Relaxed structures: C2/c GdNbO4(110) on I-42d CuGaS2(101)

1 cell of GdNbO4(110) on 1 of CuGaS2(101), with [001] along [010]; the film is strained by +4.5% and −4.4% in the plane and +0.3% along its normal. The learned potential PET-MAD placed the film on the substrate, for up to three pairs of terminations. DFT then relaxed up to 6 Å on each side of the interface, with the rest of the substrate held and the rest of the film rigid, and the same atoms of each slab alone.

The interface (10 Cu, 10 Ga, 8 Gd, 8 Nb, 32 O and 20 S atoms), relaxed in r2SCAN+rVV10:
88
Lattice="5.3055 0 0 2.6528 5.8653 0 0 0 56" pbc="T T F"
S 3.659 1.563 6.788
Cu 5.232 0.267 7.343
Cu 5.001 2.854 7.995
S 4.074 4.95 8.294
Ga 2.738 0.956 8.745
S 1.361 2.685 9.451
Ga 2.645 4.486 10.04
S 3.971 0.38 10.625
Cu 5.306 2.138 11.202
S 3.982 3.899 11.802
Cu 5.306 5.665 12.393
S 1.326 1.565 12.982
Ga 2.653 3.332 13.576
S 6.629 5.098 14.167
Ga 5.306 0.999 14.759
S 3.979 2.767 15.353
Cu 5.306 4.532 15.942
S 1.329 0.433 16.533
Cu 2.653 2.199 17.125
S 6.632 3.964 17.714
Ga 2.653 5.732 18.308
S 3.977 1.633 18.899
Ga 5.306 3.399 19.491
S 3.979 5.166 20.084
Cu 2.653 1.066 20.674
S 1.329 2.832 21.265
Cu 2.653 4.599 21.857
S 3.979 0.499 22.446
Ga 5.306 2.266 23.04
S 3.977 4.032 23.631
Ga 5.3 5.809 24.202
S 1.313 1.683 24.839
Cu 2.678 3.423 25.418
S 6.662 5.228 25.928
Cu 5.355 1.079 26.67
S 3.983 2.834 27.211
Ga 5.286 4.682 27.633
S 1.34 0.483 28.498
Ga 2.578 2.33 28.964
S 6.661 4.193 29.329
O 3.23 2.449 30.756
Gd 4.642 4.381 31.252
O 1.069 0.492 31.741
O 6.25 5.856 32.051
Nb 2.156 1.851 32.293
O 6.043 3.106 32.559
O 3.302 3.973 33.035
Nb 7.274 5.288 33.476
O 2.845 1.597 34.019
O 5.521 0.78 34.367
Gd 4.675 2.876 34.71
O 5.957 4.784 34.703
Gd 2.039 0.466 35.906
O 3.305 4.415 35.858
O 6.344 2.525 36.395
O 3.721 1.913 36.668
Nb 2.131 3.87 37.203
O 6.151 5.19 37.45
O 0.811 0.367 37.95
Nb 4.847 1.699 38.203
O 3.259 3.646 38.733
O 5.941 3.039 39.02
O 3.64 1.123 39.496
Gd 4.941 5.101 39.493
O 1.019 0.784 40.699
Gd 2.372 2.675 40.707
O 6.68 4.738 41.191
O 4.058 4.126 41.464
Nb 5.12 0.217 41.999
O 3.834 1.537 42.246
O 6.452 2.579 42.746
Nb 5.183 3.911 42.999
O 3.595 5.858 43.529
O 6.277 5.251 43.816
Gd 2.624 1.433 44.284
O 3.954 3.342 44.27
Gd 2.652 4.909 45.44
O 1.379 2.996 45.462
O 4.362 1.08 45.856
O 1.668 0.434 46.263
Nb 5.422 2.386 46.685
O 4.043 3.678 46.963
O 6.672 4.788 47.575
Nb 2.581 0.136 47.944
O 1.077 2.07 48.245
O 3.586 1.496 48.707
Gd 2.794 3.527 48.706
O 4.243 5.153 49.239

The strained slab of C2/c GdNbO4(110) alone (8 Gd, 8 Nb and 32 O atoms), relaxed in r2SCAN+rVV10:
48
Lattice="5.3055 0 0 2.6528 5.8653 0 0 0 32" pbc="T T F"
O 3.007 2.486 6.815
Gd 4.501 4.136 7.298
O 1.005 0.308 7.419
O 6.208 5.632 7.809
Nb 2.055 1.662 8.147
O 5.947 2.917 8.489
O 3.267 4.004 9.082
Nb 7.216 5.328 9.345
O 3.023 1.386 9.8
O 0.342 0.753 10.178
Gd 4.685 2.799 10.626
O 5.998 4.703 10.6
Gd 2.064 0.396 11.791
O 3.358 4.359 11.805
O 6.366 2.451 12.292
O 3.743 1.839 12.564
Nb 2.152 3.795 13.099
O 6.173 5.115 13.346
O 0.832 0.292 13.847
Nb 4.869 1.625 14.099
O 3.281 3.571 14.629
O 5.963 2.964 14.917
O 3.661 1.048 15.392
Gd 4.962 5.026 15.389
O 1.04 0.709 16.596
Gd 2.394 2.6 16.604
O 6.702 4.663 17.088
O 4.079 4.051 17.36
Nb 5.141 0.142 17.895
O 3.856 1.462 18.143
O 1.168 2.504 18.643
Nb 5.205 3.837 18.895
O 3.617 5.784 19.425
O 6.299 5.177 19.713
Gd 2.646 1.359 20.18
O 3.976 3.267 20.167
Gd 2.674 4.834 21.337
O 1.401 2.921 21.359
O 4.384 1.005 21.752
O 1.689 0.359 22.159
Nb 5.443 2.311 22.582
O 4.064 3.603 22.86
O 6.693 4.713 23.472
Nb 2.603 0.062 23.84
O 1.098 1.995 24.141
O 3.608 1.421 24.603
Gd 2.816 3.453 24.602
O 4.264 5.078 25.136

The interface (10 Cu, 10 Ga, 8 Gd, 8 Nb, 32 O and 20 S atoms), relaxed in r2SCAN+rVV10:
88
Lattice="5.3055 0 0 2.6528 5.8653 0 0 0 56" pbc="T T F"
S 3.98 5.031 6.873
S 1.266 2.735 7.86
Ga 2.272 0.771 7.998
Ga 2.645 4.394 8.552
S 4.054 0.371 9.281
Cu 5.404 2.175 9.741
S 3.967 3.873 10.382
Cu 5.272 5.646 10.963
S 1.327 1.569 11.575
Ga 2.653 3.332 12.165
S 6.629 5.098 12.756
Ga 5.306 0.999 13.348
S 3.979 2.767 13.941
Cu 5.306 4.532 14.53
S 1.329 0.433 15.122
Cu 2.653 2.199 15.713
S 6.632 3.964 16.303
Ga 2.653 5.732 16.896
S 3.977 1.633 17.488
Ga 5.306 3.399 18.079
S 3.979 5.166 18.673
Cu 2.653 1.066 19.262
S 1.329 2.832 19.854
Cu 2.653 4.599 20.445
S 3.979 0.499 21.035
Ga 5.306 2.266 21.628
S 3.977 4.032 22.22
Ga 5.306 5.798 22.811
S 1.326 1.701 23.405
Cu 2.653 3.466 23.994
S 6.641 5.236 24.583
Cu 5.353 1.099 25.206
S 4.02 2.888 25.709
Ga 5.323 4.654 26.36
S 1.325 0.519 27.017
Ga 2.718 2.296 27.473
S 6.698 4.086 28.099
Cu 2.716 5.825 28.817
S 3.918 1.695 29.254
Cu 5.362 3.272 29.683
O 3.188 5.47 30.818
Gd 1.985 1.361 31.236
O 6.339 3.428 31.42
O 3.534 2.927 32.05
Nb 7.45 4.753 32.2
O 3.387 0.149 32.525
O 0.652 1.157 33.066
Nb 4.581 2.396 33.486
O 2.858 4.551 33.95
O 5.546 3.775 34.267
O 3.282 1.876 34.71
Gd 4.639 5.846 34.679
O 5.923 1.543 35.829
Gd 2.008 3.453 35.867
O 6.31 5.506 36.36
O 3.687 4.894 36.633
Nb 4.749 0.985 37.168
O 3.464 2.305 37.415
O 6.082 3.347 37.915
Nb 4.813 4.679 38.168
O 0.572 0.761 38.698
O 3.254 0.154 38.985
Gd 2.254 2.216 39.458
O 3.605 4.104 39.461
O 6.29 3.764 40.664
Gd 7.643 5.655 40.672
O 3.993 1.853 41.157
O 1.371 1.241 41.429
Nb 5.085 3.197 41.964
O 3.8 4.517 42.211
O 6.418 5.559 42.711
Nb 2.496 1.026 42.964
O 6.214 2.973 43.494
O 3.59 2.366 43.782
O 1.267 0.457 44.236
Gd 2.59 4.414 44.249
O 3.997 0.111 45.427
Gd 5.271 2.024 45.405
O 4.328 4.06 45.821
O 1.634 3.414 46.228
Nb 5.388 5.366 46.65
O 1.356 0.792 46.928
O 3.985 1.903 47.54
Nb 2.547 3.117 47.909
O 6.348 5.05 48.21
Gd 5.413 0.642 48.671
O 3.552 4.476 48.672
O 1.556 2.268 49.204
